Relaxed structures from a DFT study of an O vacancy near the interface of monoclinic HfO2(001) on amorphous SiO2

They can include metastable forms and reference structures, such as a clean host or a free molecule. Learned potentials proposed many of the starting structures, and made any amorphous part.

A periodic cell (Hf50O177Si39, charge +1, net moment 1 μB), relaxed in r2SCAN:
266
Lattice="11.4649 0 0 0.1224 11.5557 0 0 0 26.6217" pbc="T T T"
O 10.486 1.859 0.126
O 0.511 4.099 0.068
O 2.889 8.656 0.119
O 7.927 8.844 0.104
O 3.439 11.342 0.086
O 1.177 6.742 0.224
O 6.175 4.177 0.31
O 2.779 2.319 0.516
O 9.605 5.33 0.491
O 0.588 9.325 0.534
O 7.443 0.261 0.649
Hf 5.669 11.416 0.708
O 5.469 7.011 0.756
Hf 3.561 6.79 0.969
Hf 9.995 9.024 0.984
Hf 0.781 2.244 1.233
Hf 7.777 4.492 1.261
Hf 9.125 0.788 1.419
Hf 4.742 3.207 1.392
Hf 0.131 5.593 1.588
Hf 2.417 10.117 1.562
Hf 6.833 7.99 1.68
O 1.197 0.324 1.782
O 8.316 2.687 1.827
O 3.626 4.908 1.763
O 5.862 9.725 1.891
O 10.631 7.358 2.004
O 5.483 1.46 2.368
O 10.143 10.691 2.421
O 7.758 6.169 2.48
O 0.922 3.782 2.555
O 3.304 8.358 2.582
O 8.622 8.674 2.723
O 10.823 1.753 2.753
O 6.302 4.025 2.835
O 1.681 6.275 2.829
O 3.884 10.98 2.766
O 3.555 2.859 3.237
O 10.322 5.113 3.224
O 8.155 0.561 3.305
O 1.27 9.745 3.288
O 5.899 7.58 3.503
Hf 0.226 0.008 3.662
Hf 7.16 2.299 3.696
Hf 2.633 4.622 3.704
Hf 9.503 6.973 3.714
Hf 4.853 9.351 3.748
Hf 3.992 1.061 4.03
Hf 1.793 7.934 4.135
Hf 8.688 10.301 4.104
Hf 10.876 3.358 4.161
Hf 6.333 5.69 4.179
O 1.958 0.79 4.412
O 8.874 3.046 4.511
O 4.338 5.388 4.487
O 6.673 10.032 4.455
O 11.245 7.551 4.566
O 5.884 1.31 5.041
O 1.331 3.633 5.115
O 8.242 5.925 5.13
O 10.572 10.546 5.058
O 3.671 8.242 5.167
O 11.17 1.468 5.341
O 4.388 10.722 5.345
O 6.62 3.777 5.395
O 2.084 6.076 5.433
O 8.968 8.382 5.375
O 3.618 2.046 5.915
O 1.386 8.966 5.931
O 8.304 11.286 5.943
O 10.523 4.387 5.971
O 5.979 6.582 6.065
Hf 1.616 1.735 6.285
Hf 10.876 8.61 6.34
Hf 6.301 10.956 6.291
Hf 8.502 4.054 6.351
Hf 3.953 6.346 6.386
Hf 9.934 0.408 6.707
Hf 5.344 2.743 6.72
Hf 3.136 9.643 6.739
Hf 0.802 5.056 6.797
Hf 7.728 7.334 6.79
O 2.166 11.437 7.04
O 8.991 2.225 7.118
O 6.733 9.107 7.091
O 4.394 4.525 7.159
O 11.357 6.854 7.25
O 6.242 1.042 7.658
O 1.689 3.345 7.734
O 10.914 10.265 7.65
O 8.61 5.642 7.789
O 4.032 7.947 7.771
O 0.133 1.289 7.948
O 4.81 10.516 7.925
O 7.045 3.622 8.002
O 9.381 8.178 8.029
O 2.479 5.904 8.073
O 8.874 0.079 8.531
O 2.045 9.289 8.521
O 4.311 2.419 8.559
O 11.19 4.702 8.638
O 6.69 7.017 8.69
Hf 7.957 1.869 8.891
Hf 5.691 8.79 8.925
Hf 1.125 11.106 8.863
Hf 3.361 4.195 8.995
Hf 10.269 6.507 9.074
Hf 4.746 0.582 9.278
Hf 9.425 9.814 9.34
Hf 0.213 2.888 9.373
Hf 7.134 5.196 9.44
Hf 2.522 7.544 9.458
O 2.75 0.232 9.674
O 7.43 9.513 9.7
O 9.687 2.467 9.839
O 5.128 4.872 9.887
O 0.57 7.075 9.946
O 6.634 0.819 10.234
O 11.311 10.1 10.2
O 2.076 3.152 10.345
O 8.995 5.395 10.438
O 4.461 7.709 10.4
O 0.504 0.977 10.531
O 7.386 3.281 10.538
O 5.167 10.208 10.495
O 2.866 5.576 10.698
O 9.736 7.909 10.73
O 4.365 1.596 11.099
O 2.139 8.807 11.132
O 9.014 10.905 11.125
O 11.313 3.878 11.278
Hf 2.353 1.173 11.519
O 6.742 6.093 11.523
Hf 9.276 3.617 11.585
Hf 7.103 10.411 11.565
Hf 4.747 5.911 11.652
Hf 0.155 8.221 11.729
Hf 6.202 2.165 11.77
Hf 10.804 11.486 11.788
Hf 3.891 9.44 11.888
Hf 1.608 4.556 12.073
Hf 8.45 6.989 12.352
O 7.583 8.726 12.36
O 3.057 11.117 12.366
O 5.064 3.82 12.536
O 1.502 6.857 12.64
O 9.697 1.646 12.665
O 11.058 9.812 12.734
O 7.277 0.618 12.817
O 2.598 2.825 12.91
O 4.056 7.685 13.005
O 0.686 0.621 13.143
O 7.661 3.026 13.062
O 9.413 4.881 13.132
O 5.493 10.433 13.055
O 10.508 7.038 13.184
O 3.333 5.362 13.387
Si 4.088 2.975 13.519
O 4.915 1.528 13.624
Si 8.34 1.645 13.56
Si 2.773 6.876 13.633
O 0.535 4.744 13.72
Si 10.64 5.56 13.96
Si 5.282 11.52 14.227
O 8 6.858 14.322
O 1.66 9.807 14.282
Si 0.832 11.243 14.451
O 4.013 3.272 15.115
O 2.41 7.427 15.127
O 10.835 10.93 15.14
O 4.038 11.089 15.123
O 8.445 1.484 15.164
O 6.357 0.007 15.283
O 1.554 0.455 15.638
O 10.477 5.449 15.575
Si 1.694 8.82 15.576
O 9.056 8.915 15.596
Si 8.139 7.565 15.741
O 0.169 8.599 16.028
Si 7.703 0.337 16.095
Si 10.396 9.666 16.077
O 6.674 7.923 16.337
Si 2.935 11.208 16.27
Si 3.713 3.996 16.436
O 4.221 5.46 16.555
O 2.493 9.695 16.705
O 8.752 6.661 16.971
Si 10.105 5.799 17.103
O 3.39 0.529 17.499
O 7.24 0.763 17.623
O 3.045 3.194 17.582
O 4.451 7.918 17.617
O 10.215 10.182 17.593
Si 6.02 8.395 17.721
O 11.289 6.691 17.766
O 6.261 9.968 17.834
Si 3.952 6.424 17.896
O 2.39 6.219 18.105
O 9.965 4.549 18.165
Si 2.883 1.753 18.409
O 1.336 1.608 18.749
Si 6.968 11.137 18.705
Si 0.975 6.447 18.858
O 4.866 5.726 19.023
O 6.559 7.714 19.101
Si 9.953 10.528 19.14
O 8.352 10.653 19.407
O 10.586 0.348 19.502
O 3.879 1.905 19.645
Si 10.617 4.341 19.666
O 0.58 5.126 19.694
O 1.194 7.731 19.768
O 5.824 11.52 19.766
Si 0.225 1.429 19.929
Si 6.02 6.438 19.939
O 10.895 2.812 20.055
O 10.607 9.375 20.067
O 7.234 5.435 20.223
O 1.693 10.166 20.495
Si 4.718 0.908 20.627
Si 0.609 8.953 20.611
O 9.68 4.928 20.839
O 1.043 1.016 21.278
O 5.292 6.814 21.342
O 3.575 0.092 21.467
O 5.759 1.784 21.466
Si 8.215 5.071 21.47
Si 2.112 11.277 21.618
O 5.136 4.228 21.966
O 7.673 3.659 22.105
O 0.501 8.504 22.153
Si 6.182 3.052 22.357
Si 4.951 5.745 22.519
O 8.203 6.291 22.556
O 3.483 5.871 23.115
O 1.719 10.636 23.07
Si 0.745 9.368 23.492
O 5.964 5.92 23.764
O 6.038 2.492 23.873
Si 7.368 6.675 23.915
O 10.784 9.851 24.037
O 7.088 8.227 24.224
O 10.1 0.734 24.355
O 11.203 3.014 24.427
O 1.72 4.646 24.39
O 8.266 10.449 24.522
O 3.519 1.466 24.588
Si 3.212 5.194 24.577
O 1.36 8.42 24.634
O 10.739 5.545 24.75
Si 9.786 10.806 24.847
Si 4.806 2.454 24.904
O 4.171 3.929 24.929
Si 0.324 4.376 25.078
Si 11.074 1.642 25.223
O 8.163 6.063 25.185
Si 7.254 9.441 25.303
O 1.115 1.098 25.673
O 3.443 6.245 25.721
Si 9.675 6.246 25.741
O 5.922 10.222 25.729
Si 2.752 1.117 25.979
O 10.134 7.75 26.003
Si 1.39 8.227 26.23
O 5.222 1.849 26.369
O 9.957 10.799 26.463

A periodic cell (Hf50O177Si39, charge +1, net moment 1 μB), relaxed in r2SCAN:
266
Lattice="11.4649 0 0 0.1224 11.5557 0 0 0 26.6217" pbc="T T T"
O 10.454 1.847 0.113
O 0.487 4.088 0.058
O 2.869 8.646 0.095
O 7.906 8.849 0.111
O 3.415 11.326 0.09
O 1.16 6.733 0.197
O 6.131 4.162 0.307
O 2.748 2.306 0.514
O 9.587 5.309 0.511
O 0.568 9.31 0.511
O 7.421 0.257 0.636
O 5.457 7.007 0.742
Hf 5.646 11.411 0.701
Hf 3.547 6.781 0.931
Hf 9.975 9.016 0.97
Hf 0.749 2.236 1.224
Hf 7.738 4.487 1.252
Hf 9.099 0.783 1.408
Hf 4.704 3.194 1.387
Hf 0.112 5.588 1.578
Hf 2.39 10.1 1.552
Hf 6.812 7.986 1.679
O 1.171 0.315 1.78
O 8.287 2.684 1.821
O 3.596 4.907 1.753
O 5.838 9.721 1.889
O 10.614 7.354 1.998
O 5.456 1.452 2.366
O 10.116 10.687 2.407
O 0.899 3.774 2.547
O 7.733 6.162 2.476
O 3.278 8.349 2.568
O 10.797 1.748 2.748
O 8.601 8.666 2.723
O 6.276 4.019 2.835
O 1.649 6.269 2.83
O 3.852 10.97 2.768
O 3.527 2.854 3.233
O 10.308 5.112 3.226
O 8.129 0.556 3.298
O 1.24 9.734 3.279
O 5.872 7.573 3.498
Hf 0.204 0.002 3.655
Hf 7.137 2.295 3.693
Hf 2.608 4.62 3.697
Hf 9.484 6.967 3.708
Hf 4.827 9.346 3.743
Hf 3.967 1.054 4.027
Hf 1.769 7.928 4.128
Hf 8.664 10.296 4.097
Hf 10.853 3.355 4.155
Hf 6.311 5.685 4.177
O 1.933 0.782 4.415
O 8.85 3.042 4.511
O 4.314 5.378 4.49
O 6.649 10.025 4.454
O 11.223 7.551 4.565
O 5.86 1.307 5.04
O 1.308 3.63 5.111
O 8.218 5.921 5.125
O 10.547 10.543 5.052
O 3.647 8.238 5.163
O 11.147 1.466 5.341
O 4.365 10.719 5.343
O 6.598 3.774 5.403
O 2.062 6.073 5.432
O 8.946 8.379 5.376
O 3.596 2.047 5.913
O 1.363 8.969 5.926
O 8.281 11.286 5.938
O 10.5 4.382 5.97
O 5.957 6.583 6.062
Hf 1.593 1.734 6.284
Hf 10.854 8.609 6.337
Hf 6.279 10.954 6.288
Hf 8.482 4.052 6.352
Hf 3.931 6.342 6.384
Hf 9.909 0.409 6.704
Hf 5.319 2.74 6.723
Hf 3.113 9.641 6.737
Hf 0.78 5.051 6.794
Hf 7.706 7.332 6.786
O 2.151 11.439 7.047
O 8.967 2.225 7.125
O 6.711 9.106 7.092
O 4.381 4.529 7.173
O 11.333 6.85 7.245
O 10.891 10.268 7.649
O 6.22 1.042 7.662
O 1.669 3.344 7.735
O 8.585 5.645 7.784
O 4.011 7.945 7.772
O 0.112 1.287 7.949
O 4.789 10.516 7.924
O 7.025 3.621 8.021
O 9.362 8.179 8.033
O 2.457 5.903 8.075
O 8.846 0.079 8.528
O 2.025 9.286 8.521
O 4.286 2.418 8.562
O 11.166 4.698 8.634
O 6.665 7.015 8.695
Hf 7.933 1.869 8.903
Hf 5.669 8.79 8.923
Hf 1.113 11.108 8.867
Hf 3.341 4.197 9.004
Hf 10.248 6.503 9.068
Hf 4.727 0.582 9.281
Hf 9.407 9.82 9.333
Hf 0.192 2.885 9.375
Hf 7.109 5.198 9.448
Hf 2.502 7.539 9.458
O 2.735 0.225 9.691
O 7.413 9.517 9.693
O 9.661 2.461 9.851
O 5.112 4.864 9.917
O 0.544 7.083 9.938
O 11.29 10.096 10.201
O 6.611 0.832 10.253
O 2.051 3.152 10.347
O 8.974 5.381 10.419
O 4.436 7.714 10.411
O 0.492 0.973 10.533
O 5.15 10.21 10.489
O 7.361 3.287 10.573
O 2.851 5.576 10.697
O 9.704 7.9 10.745
O 4.348 1.605 11.1
O 2.111 8.824 11.13
O 8.998 10.921 11.122
O 11.284 3.879 11.272
Hf 2.34 1.189 11.536
Hf 7.082 10.42 11.546
Hf 9.26 3.641 11.578
O 6.727 6.108 11.567
Hf 4.727 5.907 11.681
Hf 0.135 8.216 11.726
Hf 6.154 2.188 11.796
Hf 10.798 11.468 11.79
Hf 3.862 9.434 11.877
Hf 1.593 4.56 12.085
Hf 8.448 7.028 12.378
O 7.545 8.743 12.36
O 3.075 11.133 12.393
O 5.042 3.825 12.579
O 1.486 6.853 12.615
O 9.704 1.629 12.695
O 11.022 9.804 12.742
O 7.252 0.6 12.843
O 2.594 2.846 12.91
O 4.013 7.711 13.033
O 5.48 10.421 13.043
O 0.699 0.658 13.126
O 7.65 3.006 13.116
O 9.342 4.926 13.117
O 10.522 7.037 13.174
O 3.298 5.387 13.393
Si 8.332 1.615 13.527
O 4.877 1.528 13.641
Si 4.054 3.025 13.619
O 0.476 4.735 13.692
Si 2.723 6.898 13.653
Si 10.593 5.559 13.955
Si 5.153 11.51 14.167
O 1.581 9.877 14.324
O 8.198 7.045 14.394
Si 0.847 11.352 14.48
O 2.273 7.488 15.109
O 3.985 11.017 15.111
O 10.826 11.115 15.149
O 8.432 1.4 15.183
O 4.009 3.294 15.184
O 6.373 11.516 15.283
O 10.39 5.376 15.558
Si 1.606 8.882 15.61
O 1.59 0.534 15.658
O 8.932 9.31 15.657
Si 8.316 7.771 15.803
Si 7.376 0.643 16.078
O 11.529 8.755 16.107
Si 10.37 9.897 16.133
Si 3.075 4.123 16.239
Si 2.934 11.23 16.305
O 3.952 5.467 16.522
O 6.841 7.832 16.452
O 2.441 9.729 16.737
O 9.234 7.087 16.986
Si 10.358 5.922 17.074
O 3.476 0.544 17.481
O 0.374 6.464 17.481
O 7.295 0.71 17.637
O 2.974 3.198 17.569
O 4.562 7.838 17.636
O 10.15 10.502 17.616
Si 6.105 8.33 17.782
O 6.346 9.926 17.829
Si 4.104 6.296 17.895
O 10.019 4.84 18.271
Si 2.918 1.799 18.362
O 2.719 6.211 18.678
O 1.404 1.435 18.76
O 5.244 5.594 18.805
Si 6.939 11.082 18.77
Si 1.173 6.533 18.89
O 6.662 7.739 19.193
Si 9.937 10.733 19.205
O 1.094 8.005 19.494
O 8.332 10.765 19.502
O 10.508 0.564 19.619
O 3.896 1.939 19.634
Si 10.695 4.523 19.745
O 5.744 11.498 19.729
Si 0.297 1.53 19.939
O 11.147 3.001 19.925
O 0.537 5.457 19.897
Si 6.145 6.371 19.904
O 10.589 9.565 20.092
O 7.375 5.435 20.302
Si 0.611 9.094 20.542
O 1.689 10.309 20.482
Si 4.702 0.944 20.62
O 9.747 4.839 21.005
O 5.255 6.695 21.23
O 1.051 1.133 21.337
O 5.834 1.747 21.427
O 3.576 0.169 21.515
Si 8.276 5.04 21.585
Si 2.104 11.376 21.645
O 5.126 4.152 21.954
O 0.557 8.545 22.062
O 7.679 3.641 22.197
Si 6.191 3.005 22.364
Si 4.932 5.683 22.454
O 8.255 6.266 22.661
O 3.469 5.826 23.066
O 1.696 10.676 23.07
Si 0.74 9.376 23.441
O 5.94 5.899 23.703
O 5.997 2.425 23.868
Si 7.332 6.646 23.957
O 10.759 9.826 23.977
O 10.085 0.711 24.337
O 7.044 8.198 24.256
O 11.201 2.99 24.417
O 1.678 4.679 24.38
Si 3.19 5.182 24.54
O 8.249 10.418 24.504
O 3.475 1.439 24.586
O 1.336 8.423 24.597
O 10.666 5.504 24.749
Si 9.774 10.775 24.815
Si 4.763 2.426 24.892
O 4.131 3.903 24.898
Si 0.291 4.365 25.067
Si 11.051 1.62 25.213
O 8.085 6.037 25.264
Si 7.232 9.432 25.305
O 1.084 1.072 25.683
O 3.445 6.234 25.683
O 5.903 10.221 25.725
Si 9.627 6.218 25.757
Si 2.72 1.096 25.983
O 10.094 7.724 25.998
Si 1.37 8.219 26.196
O 5.18 1.835 26.365
O 9.944 10.774 26.434

A periodic cell (Hf50O177Si39, charge -2), relaxed in r2SCAN:
266
Lattice="11.4649 0 0 0.1224 11.5557 0 0 0 26.6217" pbc="T T T"
O 10.491 1.865 0.128
O 0.524 4.104 0.072
O 2.886 8.658 0.119
O 7.929 8.836 0.11
O 3.445 11.34 0.085
O 1.174 6.75 0.219
O 6.181 4.177 0.308
O 2.784 2.313 0.518
O 9.613 5.324 0.498
O 0.585 9.327 0.529
O 7.448 0.258 0.654
Hf 5.676 11.415 0.709
O 5.451 7.01 0.792
Hf 3.537 6.787 0.993
Hf 9.996 9.024 0.991
Hf 0.786 2.243 1.242
Hf 7.778 4.492 1.265
Hf 9.135 0.786 1.427
Hf 4.747 3.202 1.389
Hf 0.135 5.593 1.594
Hf 2.419 10.116 1.571
Hf 6.831 7.989 1.692
O 1.197 0.321 1.783
O 8.316 2.686 1.818
O 3.624 4.895 1.754
O 5.864 9.727 1.891
O 10.633 7.358 2.002
O 5.488 1.456 2.359
O 10.149 10.685 2.423
O 7.764 6.168 2.479
O 0.929 3.786 2.559
O 3.311 8.361 2.586
O 10.808 1.755 2.746
O 8.625 8.674 2.727
O 6.305 4.024 2.832
O 1.705 6.281 2.813
O 3.884 10.982 2.766
O 3.571 2.862 3.24
O 10.341 5.121 3.233
O 8.169 0.566 3.312
O 1.278 9.748 3.295
O 5.919 7.591 3.521
Hf 0.231 0.018 3.671
Hf 7.168 2.303 3.704
Hf 2.64 4.62 3.711
Hf 9.509 6.977 3.726
Hf 4.86 9.36 3.761
Hf 4.001 1.059 4.041
Hf 1.803 7.936 4.149
Hf 8.698 10.301 4.119
Hf 10.887 3.355 4.172
Hf 6.342 5.689 4.191
O 1.968 0.794 4.408
O 6.68 10.048 4.449
O 8.881 3.055 4.501
O 4.345 5.397 4.474
O 11.253 7.561 4.558
O 5.899 1.314 5.038
O 1.347 3.632 5.112
O 8.254 5.926 5.127
O 10.588 10.548 5.062
O 3.687 8.244 5.171
O 11.181 1.471 5.341
O 6.632 3.781 5.391
O 2.093 6.076 5.422
O 8.975 8.384 5.372
O 4.399 10.727 5.35
O 3.63 2.037 5.915
O 1.398 8.95 5.941
O 10.534 4.372 5.976
O 8.316 11.267 5.954
O 5.989 6.566 6.07
Hf 1.626 1.732 6.299
Hf 6.31 10.947 6.31
Hf 8.511 4.049 6.366
Hf 3.958 6.346 6.398
Hf 10.88 8.61 6.355
Hf 9.945 0.406 6.729
Hf 5.357 2.74 6.73
Hf 0.815 5.054 6.813
Hf 7.737 7.33 6.808
Hf 3.149 9.639 6.761
O 2.172 11.43 7.028
O 8.984 2.215 7.105
O 4.4 4.521 7.142
O 6.734 9.095 7.08
O 11.36 6.848 7.237
O 6.253 1.033 7.654
O 1.7 3.337 7.724
O 10.928 10.256 7.652
O 8.624 5.633 7.782
O 4.051 7.936 7.776
O 0.144 1.283 7.945
O 4.823 10.503 7.933
O 7.051 3.616 8.003
O 9.389 8.174 8.025
O 2.49 5.901 8.063
O 8.899 0.086 8.541
O 4.327 2.424 8.542
O 2.073 9.292 8.531
O 11.216 4.706 8.637
O 6.717 7.018 8.696
Hf 7.956 1.869 8.917
Hf 1.147 11.112 8.883
Hf 3.374 4.197 9.007
Hf 5.707 8.788 8.956
Hf 10.278 6.505 9.092
Hf 4.759 0.589 9.294
Hf 0.221 2.889 9.394
Hf 9.44 9.808 9.364
Hf 7.148 5.189 9.472
Hf 2.554 7.542 9.492
O 2.761 0.256 9.65
O 7.438 9.544 9.678
O 9.688 2.48 9.812
O 5.138 4.861 9.884
O 0.588 7.077 9.937
O 6.647 0.829 10.239
O 11.342 10.105 10.195
O 2.094 3.161 10.323
O 9.019 5.387 10.42
O 4.493 7.716 10.405
O 0.527 0.984 10.536
O 5.183 10.214 10.513
O 7.391 3.281 10.554
O 2.883 5.585 10.688
O 9.752 7.915 10.712
O 4.377 1.602 11.061
O 2.179 8.786 11.144
O 9.041 10.876 11.133
O 11.323 3.839 11.275
Hf 2.387 1.196 11.547
O 6.757 6.065 11.519
Hf 9.276 3.576 11.615
Hf 7.106 10.436 11.59
Hf 4.754 5.856 11.697
Hf 0.186 8.204 11.742
Hf 6.194 2.163 11.838
Hf 10.838 11.476 11.805
Hf 3.942 9.432 11.938
Hf 1.633 4.538 12.103
O 7.546 8.708 12.308
O 3.062 11.098 12.315
Hf 8.451 6.987 12.362
O 9.723 1.627 12.605
O 5.073 3.823 12.556
O 1.516 6.859 12.661
O 11.07 9.784 12.719
O 7.301 0.608 12.788
O 2.635 2.846 12.879
O 4.087 7.648 13.014
O 0.73 0.605 13.138
O 7.723 2.975 13.064
O 9.387 4.912 13.099
O 5.513 10.466 13.098
O 10.512 7.04 13.164
O 3.329 5.353 13.335
O 4.879 1.529 13.569
Si 8.4 1.575 13.596
Si 4.091 3.031 13.655
O 0.497 4.735 13.681
Si 2.791 6.857 13.658
Si 10.619 5.563 13.949
Si 5.187 0.018 14.298
O 8.023 6.907 14.311
O 1.687 9.797 14.271
Si 0.888 11.249 14.47
O 8.595 1.319 15.141
O 2.422 7.427 15.127
O 10.879 10.932 15.102
O 4.043 11.059 15.128
O 3.956 3.348 15.163
O 6.357 0.21 15.34
O 1.594 0.448 15.649
O 10.446 5.45 15.55
Si 1.712 8.819 15.582
O 9.064 8.967 15.566
Si 8.147 7.621 15.739
O 0.175 8.607 16.01
Si 7.102 1.542 16.134
Si 10.414 9.694 16.051
O 6.689 7.974 16.314
Si 2.973 11.209 16.312
O 4.361 5.3 16.616
O 2.499 9.688 16.71
Si 4.497 3.599 16.755
O 8.772 6.709 16.953
Si 10.097 5.806 17.087
O 2.984 3.178 17.494
O 4.443 7.824 17.55
O 3.385 0.48 17.569
O 7.332 0.747 17.62
O 10.221 10.225 17.554
O 11.288 6.679 17.745
Si 5.958 8.39 17.685
Si 3.973 6.28 17.803
O 6.146 9.97 17.817
O 9.937 4.553 18.142
O 2.388 6.248 18.055
Si 2.861 1.832 18.336
Si 6.943 11.146 18.604
O 1.308 1.54 18.711
Si 1.001 6.411 18.81
O 6.53 7.721 19.073
Si 9.9 10.524 19.099
O 4.751 5.778 19.152
O 8.3 10.578 19.349
O 10.526 0.331 19.532
Si 10.611 4.319 19.626
O 5.712 0.001 19.725
O 3.774 1.898 19.676
O 0.568 5.102 19.663
O 1.142 7.671 19.787
Si 0.212 1.4 19.877
Si 5.971 6.473 19.932
O 10.882 2.792 20.03
O 10.568 9.353 20.016
O 7.203 5.472 20.223
O 1.656 10.12 20.471
Si 4.674 0.898 20.556
Si 0.559 8.921 20.572
O 9.66 4.898 20.809
O 1.016 0.982 21.252
O 3.568 0.027 21.429
Si 8.193 5.055 21.427
O 5.354 6.865 21.404
O 5.672 1.769 21.482
Si 2.1 11.252 21.558
O 5.113 4.248 21.982
O 7.638 3.64 22.059
O 0.435 8.508 22.139
Si 6.143 3.042 22.316
Si 4.968 5.769 22.524
O 8.213 6.241 22.567
O 1.717 10.618 23.035
O 3.501 5.902 23.138
Si 0.738 9.368 23.461
O 5.965 5.907 23.798
O 6.033 2.51 23.861
Si 7.379 6.647 23.91
O 10.795 9.861 24.057
O 7.117 8.208 24.228
O 10.093 0.744 24.369
O 11.225 3.014 24.434
O 1.73 4.665 24.395
O 8.271 10.444 24.532
O 3.519 1.469 24.59
Si 3.227 5.207 24.584
O 1.354 8.424 24.621
O 10.744 5.541 24.758
Si 4.81 2.457 24.893
Si 9.79 10.81 24.854
O 4.163 3.928 24.952
Si 0.339 4.38 25.082
Si 11.083 1.643 25.229
O 8.168 6.05 25.199
Si 7.263 9.426 25.303
O 1.119 1.086 25.674
O 3.448 6.246 25.743
Si 9.679 6.241 25.748
O 5.931 10.208 25.731
Si 2.757 1.114 25.979
O 10.133 7.748 26.006
Si 1.388 8.234 26.217
O 5.229 1.847 26.36
O 9.956 10.803 26.472
